Relaxed structures from a DFT study of these cases:
- WCl5 adsorbed on a full inhibitor layer of aniline (bound by aniline → C6H6N* + ½ H2; 4.5 per nm²) on bare TiN(100)
- the reaction [C6H6N]* + WCl5 → Cl* + [C6H6N]WCl4 at a full inhibitor layer of aniline (bound by aniline → C6H6N* + ½ H2; 4.5 per nm²) on bare TiN(100)
- the reaction WCl5 → WCl4* + Cl* at a full inhibitor layer of aniline (bound by aniline → C6H6N* + ½ H2; 4.5 per nm²) on bare TiN(100)
- WCl5 adsorbed on a full inhibitor layer of aniline (bound by aniline → C6H6N* + ½ H2; 4.5 per nm²), less one molecule per cell, on bare TiN(100)
- the reaction WCl5 → WCl4* + Cl* at a full inhibitor layer of aniline (bound by aniline → C6H6N* + ½ H2; 4.5 per nm²), less one molecule per cell, on bare TiN(100)

They can include metastable forms and reference structures, such as a clean host or a free molecule. Learned potentials proposed many of the starting structures, and made any amorphous part.

A slab (C48Cl5H48N88Ti80W, net moment 1.5 μB), relaxed in r2SCAN+rVV10 with the first 80 atoms held:
270
Lattice="13.3585 0 0 0 13.3585 0 0 0 30" pbc="T T F"
N 0 0 6
N 6.679 0 6
Ti 4.676 0.668 6
Ti 11.355 0.668 6
N 2.672 1.336 6
N 9.351 1.336 6
Ti 0.668 2.004 6
Ti 7.347 2.004 6
N 5.343 2.672 6
N 12.023 2.672 6
Ti 3.34 3.34 6
Ti 10.019 3.34 6
N 1.336 4.008 6
N 8.015 4.008 6
Ti 6.011 4.676 6
Ti 12.691 4.676 6
N 4.008 5.343 6
N 10.687 5.343 6
Ti 2.004 6.011 6
Ti 8.683 6.011 6
N 0 6.679 6
N 6.679 6.679 6
Ti 4.676 7.347 6
Ti 11.355 7.347 6
N 2.672 8.015 6
N 9.351 8.015 6
Ti 0.668 8.683 6
Ti 7.347 8.683 6
N 5.343 9.351 6
N 12.023 9.351 6
Ti 3.34 10.019 6
Ti 10.019 10.019 6
N 1.336 10.687 6
N 8.015 10.687 6
Ti 6.011 11.355 6
Ti 12.691 11.355 6
N 4.008 12.023 6
N 10.687 12.023 6
Ti 2.004 12.691 6
Ti 8.683 12.691 6
Ti 0 0 8.112
Ti 6.679 0 8.112
N 4.676 0.668 8.112
N 11.355 0.668 8.112
Ti 2.672 1.336 8.112
Ti 9.351 1.336 8.112
N 0.668 2.004 8.112
N 7.347 2.004 8.112
Ti 5.343 2.672 8.112
Ti 12.023 2.672 8.112
N 3.34 3.34 8.112
N 10.019 3.34 8.112
Ti 1.336 4.008 8.112
Ti 8.015 4.008 8.112
N 6.011 4.676 8.112
N 12.691 4.676 8.112
Ti 4.008 5.343 8.112
Ti 10.687 5.343 8.112
N 2.004 6.011 8.112
N 8.683 6.011 8.112
Ti 0 6.679 8.112
Ti 6.679 6.679 8.112
N 4.676 7.347 8.112
N 11.355 7.347 8.112
Ti 2.672 8.015 8.112
Ti 9.351 8.015 8.112
N 0.668 8.683 8.112
N 7.347 8.683 8.112
Ti 5.343 9.351 8.112
Ti 12.023 9.351 8.112
N 3.34 10.019 8.112
N 10.019 10.019 8.112
Ti 1.336 10.687 8.112
Ti 8.015 10.687 8.112
N 6.011 11.355 8.112
N 12.691 11.355 8.112
Ti 4.008 12.023 8.112
Ti 10.687 12.023 8.112
N 2.004 12.691 8.112
N 8.683 12.691 8.112
Ti 4.699 0.65 10.222
Ti 11.38 0.65 10.221
N 2.678 1.328 10.239
N 9.358 1.329 10.238
Ti 0.67 2.003 10.231
Ti 7.35 2.004 10.228
N 5.338 2.678 10.243
N 12.017 2.679 10.243
Ti 3.311 3.355 10.222
Ti 9.991 3.356 10.222
Ti 6.057 4.688 10.23
Ti 12.736 4.688 10.23
N 4.007 5.343 10.25
Ti 1.961 6.003 10.222
Ti 8.639 6.004 10.222
Ti 4.7 7.329 10.222
Ti 11.378 7.33 10.223
N 2.678 8.008 10.239
N 9.357 8.008 10.239
Ti 0.67 8.682 10.23
Ti 7.349 8.682 10.23
N 5.337 9.358 10.243
N 12.017 9.358 10.243
Ti 3.31 10.035 10.223
Ti 9.99 10.034 10.222
Ti 6.056 11.367 10.229
Ti 12.736 11.367 10.23
N 10.687 12.022 10.25
Ti 1.96 12.682 10.223
Ti 8.64 12.683 10.22
N 6.677 0.007 10.256
N 13.356 0.007 10.258
N 1.338 4.001 10.254
N 8.018 4.002 10.254
N 10.687 5.343 10.25
N 6.677 6.686 10.258
N 13.356 6.686 10.258
N 1.338 10.68 10.255
N 8.017 10.68 10.253
N 4.007 12.022 10.251
Ti 2.665 1.341 12.227
Ti 9.345 1.341 12.226
Ti 5.35 2.663 12.224
Ti 12.029 2.663 12.224
Ti 4.002 5.344 12.241
Ti 10.682 5.346 12.241
Ti 2.665 8.02 12.226
Ti 9.341 8.02 12.229
Ti 5.35 9.342 12.225
Ti 12.028 9.342 12.224
Ti 4.003 12.024 12.244
Ti 10.681 12.025 12.24
N 4.645 0.668 12.325
N 11.325 0.668 12.326
N 0.67 2.005 12.332
N 7.352 2.007 12.327
N 3.361 3.33 12.335
N 10.041 3.331 12.333
N 6.006 4.679 12.338
N 12.684 4.68 12.339
N 2.015 6.016 12.325
N 8.694 6.016 12.325
N 4.645 7.347 12.326
N 11.324 7.348 12.327
N 0.67 8.683 12.33
N 7.349 8.684 12.331
N 3.361 10.01 12.337
N 10.04 10.011 12.331
N 6.006 11.359 12.334
N 12.684 11.358 12.339
N 2.015 12.695 12.327
N 8.696 12.696 12.322
Ti 1.369 4.002 12.545
Ti 8.05 4.002 12.546
Ti 6.649 6.672 12.538
Ti 13.33 6.672 12.533
Ti 1.368 10.678 12.549
Ti 8.048 10.683 12.543
Ti 13.329 13.35 12.537
Ti 6.655 13.354 12.527
H 2.819 1.726 14.429
H 9.547 1.742 14.432
H 2.841 8.404 14.436
H 9.584 8.452 14.398
N 6.586 0.181 14.475
N 13.248 0.159 14.493
N 1.433 4.039 14.498
N 8.121 4.033 14.498
N 6.572 6.839 14.493
N 13.262 6.847 14.491
N 1.42 10.698 14.501
N 8.109 10.709 14.492
H 5.138 4.569 14.586
H 11.84 4.572 14.605
H 11.827 11.241 14.606
H 5.186 11.256 14.585
H 0.454 0.957 14.786
H 7.153 0.976 14.77
H 1.059 4.93 14.821
H 7.735 4.918 14.825
H 0.465 7.647 14.781
H 7.14 7.633 14.79
H 1.029 11.582 14.827
H 7.714 11.586 14.83
C 2.431 2.011 15.407
C 9.139 2.013 15.406
C 2.46 8.691 15.415
C 9.159 8.693 15.372
C 5.201 5.103 15.529
C 11.894 5.119 15.542
C 8.442 9.893 15.545
C 5.194 11.825 15.51
C 11.871 11.793 15.541
C 1.752 3.234 15.562
C 8.444 3.227 15.561
C 5.932 6.306 15.594
C 12.621 6.323 15.596
C 1.758 9.902 15.567
C 5.911 13.035 15.568
C 12.594 13 15.594
H 3.245 0.255 16.319
H 9.952 0.256 16.319
H 10.015 6.944 16.262
H 3.326 6.965 16.339
C 9.473 7.865 16.441
C 2.733 1.194 16.486
C 9.43 1.19 16.485
C 2.792 7.893 16.501
H 4.166 3.577 16.613
H 10.843 3.611 16.636
H 4.126 10.328 16.602
H 10.82 10.286 16.635
C 4.677 4.529 16.68
C 11.355 4.562 16.694
C 11.326 11.24 16.692
C 4.621 11.288 16.655
C 5.983 0.343 16.807
C 12.692 0.292 16.84
C 12.732 6.967 16.844
H 13.221 1.237 16.897
H 6.514 1.286 16.862
C 1.42 3.614 16.881
C 8.097 3.598 16.878
C 6.054 6.931 16.851
H 6.585 7.874 16.918
H 13.265 7.909 16.902
C 8.093 10.244 16.867
C 1.429 10.286 16.886
H 7.585 4.542 17.037
H 0.917 4.562 17.04
H 0.908 11.225 17.042
H 7.563 11.175 17.041
C 9.111 8.229 17.732
C 2.393 1.588 17.775
C 9.066 1.571 17.771
C 2.461 8.296 17.789
C 4.834 5.144 17.917
C 11.493 5.199 17.923
C 8.433 9.43 17.932
C 11.453 11.882 17.92
C 4.709 11.954 17.872
C 5.393 13.165 17.937
C 1.744 2.808 17.959
C 8.409 2.787 17.955
C 5.522 6.353 17.991
C 12.181 6.409 17.985
C 1.786 9.503 17.97
C 12.136 13.095 17.98
H 9.289 0.927 18.612
H 2.634 0.953 18.619
H 9.354 7.59 18.572
H 2.733 7.681 18.638
H 4.431 4.681 18.809
H 11.071 4.756 18.816
H 11.025 11.44 18.811
H 4.256 11.534 18.76
H 5.466 0.331 18.884
H 12.237 0.259 18.924
H 5.65 6.856 18.943
H 12.287 6.929 18.93
H 8.168 9.727 18.938
H 1.48 3.137 18.958
H 8.126 3.104 18.953
H 1.538 9.84 18.969
Cl 4.999 9.319 20.366
Cl 7.72 12.102 20.444
Cl 4.641 12.36 21.453
Cl 7.996 9.063 21.562
W 6.321 10.715 21.558
Cl 6.243 10.709 23.79

A slab (C48Cl5H48N88Ti80W), relaxed in r2SCAN+rVV10 with the first 80 atoms held:
270
Lattice="13.3585 0 0 0 13.3585 0 0 0 30" pbc="T T F"
N 0 0 6
N 6.679 0 6
Ti 4.676 0.668 6
Ti 11.355 0.668 6
N 2.672 1.336 6
N 9.351 1.336 6
Ti 0.668 2.004 6
Ti 7.347 2.004 6
N 5.343 2.672 6
N 12.023 2.672 6
Ti 3.34 3.34 6
Ti 10.019 3.34 6
N 1.336 4.008 6
N 8.015 4.008 6
Ti 6.011 4.676 6
Ti 12.691 4.676 6
N 4.008 5.343 6
N 10.687 5.343 6
Ti 2.004 6.011 6
Ti 8.683 6.011 6
N 0 6.679 6
N 6.679 6.679 6
Ti 4.676 7.347 6
Ti 11.355 7.347 6
N 2.672 8.015 6
N 9.351 8.015 6
Ti 0.668 8.683 6
Ti 7.347 8.683 6
N 5.343 9.351 6
N 12.023 9.351 6
Ti 3.34 10.019 6
Ti 10.019 10.019 6
N 1.336 10.687 6
N 8.015 10.687 6
Ti 6.011 11.355 6
Ti 12.691 11.355 6
N 4.008 12.023 6
N 10.687 12.023 6
Ti 2.004 12.691 6
Ti 8.683 12.691 6
Ti 0 0 8.112
Ti 6.679 0 8.112
N 4.676 0.668 8.112
N 11.355 0.668 8.112
Ti 2.672 1.336 8.112
Ti 9.351 1.336 8.112
N 0.668 2.004 8.112
N 7.347 2.004 8.112
Ti 5.343 2.672 8.112
Ti 12.023 2.672 8.112
N 3.34 3.34 8.112
N 10.019 3.34 8.112
Ti 1.336 4.008 8.112
Ti 8.015 4.008 8.112
N 6.011 4.676 8.112
N 12.691 4.676 8.112
Ti 4.008 5.343 8.112
Ti 10.687 5.343 8.112
N 2.004 6.011 8.112
N 8.683 6.011 8.112
Ti 0 6.679 8.112
Ti 6.679 6.679 8.112
N 4.676 7.347 8.112
N 11.355 7.347 8.112
Ti 2.672 8.015 8.112
Ti 9.351 8.015 8.112
N 0.668 8.683 8.112
N 7.347 8.683 8.112
Ti 5.343 9.351 8.112
Ti 12.023 9.351 8.112
N 3.34 10.019 8.112
N 10.019 10.019 8.112
Ti 1.336 10.687 8.112
Ti 8.015 10.687 8.112
N 6.011 11.355 8.112
N 12.691 11.355 8.112
Ti 4.008 12.023 8.112
Ti 10.687 12.023 8.112
N 2.004 12.691 8.112
N 8.683 12.691 8.112
Ti 11.388 0.621 10.23
Ti 4.705 0.653 10.224
N 2.683 1.33 10.245
N 9.364 1.329 10.249
Ti 0.676 2.008 10.225
Ti 7.35 1.996 10.247
N 5.341 2.678 10.243
N 12.019 2.674 10.244
Ti 9.989 3.349 10.229
Ti 3.311 3.356 10.217
N 1.341 4.005 10.246
Ti 6.063 4.682 10.227
Ti 12.741 4.694 10.22
N 4.008 5.343 10.246
N 10.688 5.34 10.245
Ti 1.957 6.008 10.214
Ti 8.644 5.996 10.216
N 6.674 6.682 10.249
Ti 4.689 7.335 10.214
Ti 11.377 7.329 10.216
N 2.671 8.011 10.233
N 9.359 8.015 10.226
Ti 0.663 8.681 10.23
Ti 7.347 8.676 10.215
N 5.334 9.36 10.237
Ti 3.301 10.037 10.222
Ti 10.007 10.063 10.231
Ti 6.049 11.373 10.238
Ti 12.721 11.368 10.242
N 4.002 12.025 10.247
Ti 1.955 12.685 10.228
Ti 8.654 12.685 10.241
N 0.004 0.005 10.26
N 6.681 0.005 10.26
N 8.019 3.996 10.259
N 13.354 6.687 10.254
N 12.016 9.359 10.255
N 1.33 10.684 10.261
N 8.016 10.68 10.255
N 10.688 12.024 10.274
Ti 9.346 1.342 12.239
Ti 2.676 1.356 12.234
Ti 5.363 2.667 12.23
Ti 12.048 2.671 12.218
Ti 10.678 5.341 12.233
Ti 4.003 5.351 12.228
Ti 2.65 8.014 12.231
Ti 9.355 8.021 12.208
Ti 5.339 9.343 12.215
Ti 3.996 12.025 12.236
N 4.656 0.67 12.333
N 11.369 0.694 12.302
N 0.692 2.027 12.297
N 3.363 3.342 12.318
N 10.046 3.325 12.345
N 12.694 4.679 12.339
N 2.017 6.024 12.306
N 8.696 6.015 12.309
N 4.631 7.349 12.299
N 11.322 7.344 12.315
N 0.659 8.662 12.317
N 7.345 8.679 12.28
Ti 12.01 9.341 12.25
N 3.345 10.017 12.334
N 10.035 10.008 12.332
N 12.685 11.342 12.334
N 8.666 12.69 12.29
N 7.352 2.001 12.367
N 6 4.685 12.353
Ti 8.031 10.648 12.437
N 6.004 11.35 12.357
Ti 10.688 12.028 12.438
N 2.008 12.703 12.367
Ti 6.649 6.679 12.483
Ti 13.319 6.668 12.545
Ti 0.048 0.021 12.598
Ti 1.384 4.004 12.555
Ti 8.054 4.011 12.561
Ti 1.342 10.659 12.564
Ti 6.649 13.323 12.583
H 9.199 7.918 14.288
H 3.108 8.429 14.263
H 3.447 2.157 14.43
N 6.563 7.04 14.41
N 13.269 0.201 14.503
H 12.251 0.333 14.532
N 1.516 4.043 14.488
N 8.148 4.173 14.51
N 13.214 6.78 14.495
N 1.322 10.493 14.508
N 8.127 10.46 14.518
N 6.59 0.016 14.553
H 11.811 4.471 14.571
H 7 7.943 14.565
H 5.037 11.162 14.551
H 9.169 1.678 14.67
Cl 10.45 12.374 14.739
H 0.934 4.813 14.814
H 7.842 5.115 14.753
H 0.391 7.594 14.798
H 7.145 0.807 14.881
H 5.412 4.664 14.866
H 0.73 11.212 14.924
H 7.833 11.357 14.903
C 2.59 8.519 15.217
C 9.117 8.377 15.266
C 3.112 2.453 15.421
H 2.302 12.762 15.449
C 11.929 4.97 15.528
C 1.777 9.639 15.487
C 8.598 9.688 15.482
C 5.275 11.552 15.536
C 8.973 2.169 15.622
C 2.125 3.442 15.566
C 12.633 6.187 15.599
C 6.06 6.586 15.604
C 8.452 3.474 15.652
C 5.485 5.314 15.733
C 6.074 12.706 15.651
C 0.33 0.186 15.82
H 3.504 6.729 15.954
H 9.872 6.618 16.178
C 2.924 7.605 16.209
C 1.588 13.068 16.205
C 9.444 7.604 16.335
Cl 11.666 9.777 16.287
H 4.446 1.096 16.382
H 11.833 1.01 16.532
C 3.7 1.864 16.526
H 4.262 9.958 16.54
H 10.987 3.387 16.607
H 9.661 0.476 16.729
C 11.479 4.346 16.683
H 6.549 8.396 16.654
C 4.853 10.857 16.661
C 12.797 0.613 16.826
C 9.278 1.486 16.791
C 6.156 7.392 16.753
C 1.425 9.847 16.836
C 1.763 3.81 16.878
C 8.26 4.061 16.921
C 12.802 6.766 16.87
H 13.327 7.706 16.943
C 8.562 10.15 16.867
H 1.004 4.572 17.017
C 5.095 4.856 16.979
H 7.878 5.074 16.978
H 8.077 11.111 16.987
C 6.367 13.157 16.956
H 6.951 0.702 17.077
H 4.699 3.861 17.066
H 0.81 10.696 17.092
C 2.545 7.827 17.525
C 1.905 12.955 17.55
C 9.259 8.042 17.677
C 3.321 2.227 17.812
C 1.829 8.979 17.833
H 2.874 12.558 17.826
C 11.665 4.928 17.931
C 5.184 11.298 17.938
C 9.07 2.079 18.032
C 2.342 3.201 17.976
C 12.322 6.153 18.013
C 5.762 6.923 17.992
C 8.487 9.226 17.977
C 8.556 3.372 18.082
C 5.238 5.64 18.116
C 5.932 12.464 18.073
C 13.132 0.516 18.16
W 10.461 9.972 18.237
H 2.812 7.111 18.291
H 9.374 7.288 18.441
C 1.006 13.345 18.533
H 3.777 1.745 18.668
H 11.306 4.429 18.822
H 7.772 9.293 18.79
H 4.849 10.747 18.808
H 12.419 0.829 18.915
H 9.302 1.535 18.939
H 5.857 7.566 18.86
H 1.526 9.187 18.853
Cl 9.584 11.991 18.86
H 2.02 3.49 18.97
H 8.391 3.857 19.038
H 12.469 6.635 18.974
H 4.935 5.254 19.083
H 6.195 12.835 19.057
Cl 12.481 10.71 19.206
H 1.261 13.237 19.58
Cl 10.363 8.753 20.225

A slab (C48Cl5H48N88Ti80W, net moment 2 μB), relaxed in r2SCAN+rVV10 with the first 80 atoms held:
270
Lattice="13.3585 0 0 0 13.3585 0 0 0 30" pbc="T T F"
N 0 0 6
N 6.679 0 6
Ti 4.676 0.668 6
Ti 11.355 0.668 6
N 2.672 1.336 6
N 9.351 1.336 6
Ti 0.668 2.004 6
Ti 7.347 2.004 6
N 5.343 2.672 6
N 12.023 2.672 6
Ti 3.34 3.34 6
Ti 10.019 3.34 6
N 1.336 4.008 6
N 8.015 4.008 6
Ti 6.011 4.676 6
Ti 12.691 4.676 6
N 4.008 5.343 6
N 10.687 5.343 6
Ti 2.004 6.011 6
Ti 8.683 6.011 6
N 0 6.679 6
N 6.679 6.679 6
Ti 4.676 7.347 6
Ti 11.355 7.347 6
N 2.672 8.015 6
N 9.351 8.015 6
Ti 0.668 8.683 6
Ti 7.347 8.683 6
N 5.343 9.351 6
N 12.023 9.351 6
Ti 3.34 10.019 6
Ti 10.019 10.019 6
N 1.336 10.687 6
N 8.015 10.687 6
Ti 6.011 11.355 6
Ti 12.691 11.355 6
N 4.008 12.023 6
N 10.687 12.023 6
Ti 2.004 12.691 6
Ti 8.683 12.691 6
Ti 0 0 8.112
Ti 6.679 0 8.112
N 4.676 0.668 8.112
N 11.355 0.668 8.112
Ti 2.672 1.336 8.112
Ti 9.351 1.336 8.112
N 0.668 2.004 8.112
N 7.347 2.004 8.112
Ti 5.343 2.672 8.112
Ti 12.023 2.672 8.112
N 3.34 3.34 8.112
N 10.019 3.34 8.112
Ti 1.336 4.008 8.112
Ti 8.015 4.008 8.112
N 6.011 4.676 8.112
N 12.691 4.676 8.112
Ti 4.008 5.343 8.112
Ti 10.687 5.343 8.112
N 2.004 6.011 8.112
N 8.683 6.011 8.112
Ti 0 6.679 8.112
Ti 6.679 6.679 8.112
N 4.676 7.347 8.112
N 11.355 7.347 8.112
Ti 2.672 8.015 8.112
Ti 9.351 8.015 8.112
N 0.668 8.683 8.112
N 7.347 8.683 8.112
Ti 5.343 9.351 8.112
Ti 12.023 9.351 8.112
N 3.34 10.019 8.112
N 10.019 10.019 8.112
Ti 1.336 10.687 8.112
Ti 8.015 10.687 8.112
N 6.011 11.355 8.112
N 12.691 11.355 8.112
Ti 4.008 12.023 8.112
Ti 10.687 12.023 8.112
N 2.004 12.691 8.112
N 8.683 12.691 8.112
Ti 11.382 0.62 10.234
Ti 4.7 0.654 10.221
N 2.681 1.331 10.242
N 9.362 1.327 10.245
Ti 0.676 2.009 10.222
Ti 7.35 2 10.237
N 5.34 2.679 10.244
N 12.018 2.671 10.239
Ti 3.314 3.357 10.22
Ti 9.991 3.353 10.223
N 1.341 4.006 10.246
Ti 6.06 4.686 10.229
Ti 12.738 4.693 10.219
N 4.009 5.344 10.248
N 10.686 5.342 10.244
Ti 1.96 6.008 10.217
Ti 8.639 5.993 10.214
Ti 4.694 7.333 10.221
Ti 11.374 7.329 10.217
N 2.675 8.01 10.238
N 9.356 8.014 10.237
Ti 0.668 8.678 10.226
Ti 7.345 8.68 10.219
N 5.335 9.359 10.239
N 12.013 9.357 10.247
Ti 3.307 10.035 10.229
Ti 9.997 10.066 10.222
Ti 6.051 11.372 10.23
Ti 12.72 11.367 10.237
N 4.004 12.024 10.247
Ti 1.959 12.685 10.228
Ti 8.658 12.679 10.238
N 0.003 0.007 10.271
N 6.681 0.007 10.26
N 8.018 3.996 10.257
N 6.675 6.684 10.253
N 13.353 6.686 10.253
N 1.333 10.682 10.257
N 8.015 10.683 10.253
N 10.689 12.023 10.271
Ti 9.349 1.343 12.23
Ti 2.676 1.361 12.232
Ti 5.356 2.667 12.229
Ti 12.043 2.674 12.209
Ti 4.005 5.35 12.236
Ti 10.677 5.343 12.234
Ti 2.654 8.016 12.236
Ti 9.343 8.014 12.215
Ti 5.343 9.341 12.221
Ti 12.018 9.335 12.232
Ti 3.988 12.03 12.239
N 4.651 0.672 12.327
N 11.353 0.688 12.327
N 0.685 2.026 12.298
N 7.354 2.003 12.341
N 3.363 3.339 12.335
N 10.045 3.327 12.337
N 6.006 4.683 12.349
N 12.686 4.678 12.329
N 2.015 6.023 12.308
N 8.697 6.01 12.316
N 4.642 7.349 12.324
N 11.319 7.346 12.322
N 0.66 8.659 12.306
N 7.348 8.677 12.293
N 3.344 10.021 12.347
N 10.022 9.998 12.313
N 12.699 11.347 12.309
N 5.999 11.361 12.336
N 8.684 12.697 12.311
N 2.008 12.701 12.37
Ti 0.06 0.005 12.55
Ti 1.374 4.006 12.541
Ti 6.659 6.677 12.513
Ti 13.319 6.67 12.521
Ti 1.333 10.66 12.531
Ti 8.017 10.66 12.54
Ti 10.694 12.02 12.453
Ti 6.644 13.348 12.54
Ti 8.051 3.998 12.553
H 3.119 8.617 14.307
H 12.307 0.668 14.41
H 9.513 8.365 14.44
N 6.569 0.132 14.507
N 13.245 0.273 14.516
H 9.345 1.603 14.544
H 3.025 1.928 14.542
N 8.131 4.038 14.51
N 1.454 4.11 14.475
N 13.219 6.794 14.483
N 6.655 6.967 14.454
N 1.169 10.497 14.485
N 7.969 10.587 14.476
H 11.768 4.51 14.575
H 4.919 11.357 14.579
H 5.299 4.675 14.719
H 0.988 4.981 14.736
H 7.189 7.805 14.675
H 7.182 0.888 14.809
H 7.789 4.949 14.812
H 0.424 7.586 14.789
H 0.468 11.143 14.847
H 7.552 11.463 14.789
Cl 10.725 11.963 14.754
C 2.577 8.651 15.251
C 9.181 8.698 15.424
C 9.057 2.009 15.514
C 2.763 2.347 15.512
C 11.843 5.049 15.515
C 1.627 9.669 15.479
C 5.082 11.845 15.538
C 8.439 3.272 15.607
C 1.96 3.495 15.591
C 5.408 5.249 15.635
C 12.569 6.253 15.575
C 6.106 6.467 15.611
C 8.432 9.879 15.557
C 5.936 12.963 15.613
C 0.137 0.322 15.854
H 1.881 12.405 15.891
H 3.689 7.007 16.046
H 11.913 1.738 16.184
C 2.987 7.798 16.268
H 10.112 7.028 16.376
H 9.845 0.297 16.523
C 9.574 7.954 16.525
C 1.169 12.959 16.489
H 3.847 0.842 16.56
C 9.375 1.265 16.644
H 10.796 3.543 16.61
H 3.91 10.405 16.602
C 12.665 1.129 16.67
C 3.249 1.736 16.653
C 11.323 4.484 16.672
C 4.536 11.284 16.686
H 4.455 3.772 16.831
C 4.943 4.731 16.832
C 12.683 6.877 16.83
C 6.268 7.162 16.825
H 6.772 8.121 16.818
C 1.164 9.811 16.804
C 6.172 0.155 16.89
C 8.162 3.747 16.908
C 1.677 4.006 16.874
H 13.196 7.825 16.883
C 8.161 10.318 16.87
H 6.792 1.039 16.971
H 7.713 4.727 17.02
H 1.062 4.895 16.96
H 0.419 10.567 17.008
H 7.61 11.242 17.006
C 2.531 7.976 17.567
C 9.287 8.401 17.809
C 1.635 9.009 17.827
C 9.095 1.758 17.913
C 2.958 2.249 17.912
C 11.481 5.096 17.909
Cl 11.495 11.429 17.927
C 4.81 11.821 17.939
C 1.278 12.967 17.86
C 12.809 1.175 18.031
C 8.482 3.004 18.03
C 2.162 3.386 18.01
C 5.131 5.413 18.029
C 12.161 6.308 17.976
C 5.792 6.638 18.014
C 8.595 9.599 17.969
C 5.629 12.944 18.029
H 2.078 12.401 18.324
H 2.872 7.318 18.356
H 12.182 1.839 18.614
C 0.404 0.358 18.674
H 9.612 7.831 18.67
H 9.344 1.174 18.791
H 3.338 1.756 18.799
H 11.07 4.636 18.8
H 1.261 9.166 18.833
H 4.397 11.362 18.83
H 12.28 6.823 18.924
H 5.938 7.197 18.932
H 5.848 0.028 18.994
H 8.256 3.41 19.01
H 1.914 3.798 18.983
H 4.765 4.989 18.956
H 8.392 9.977 18.965
H 0.701 0.584 19.694
W 12.303 12.038 19.936
Cl 0.931 11.267 20.724
Cl 11.434 0.492 20.982
Cl 11.034 10.493 21.079
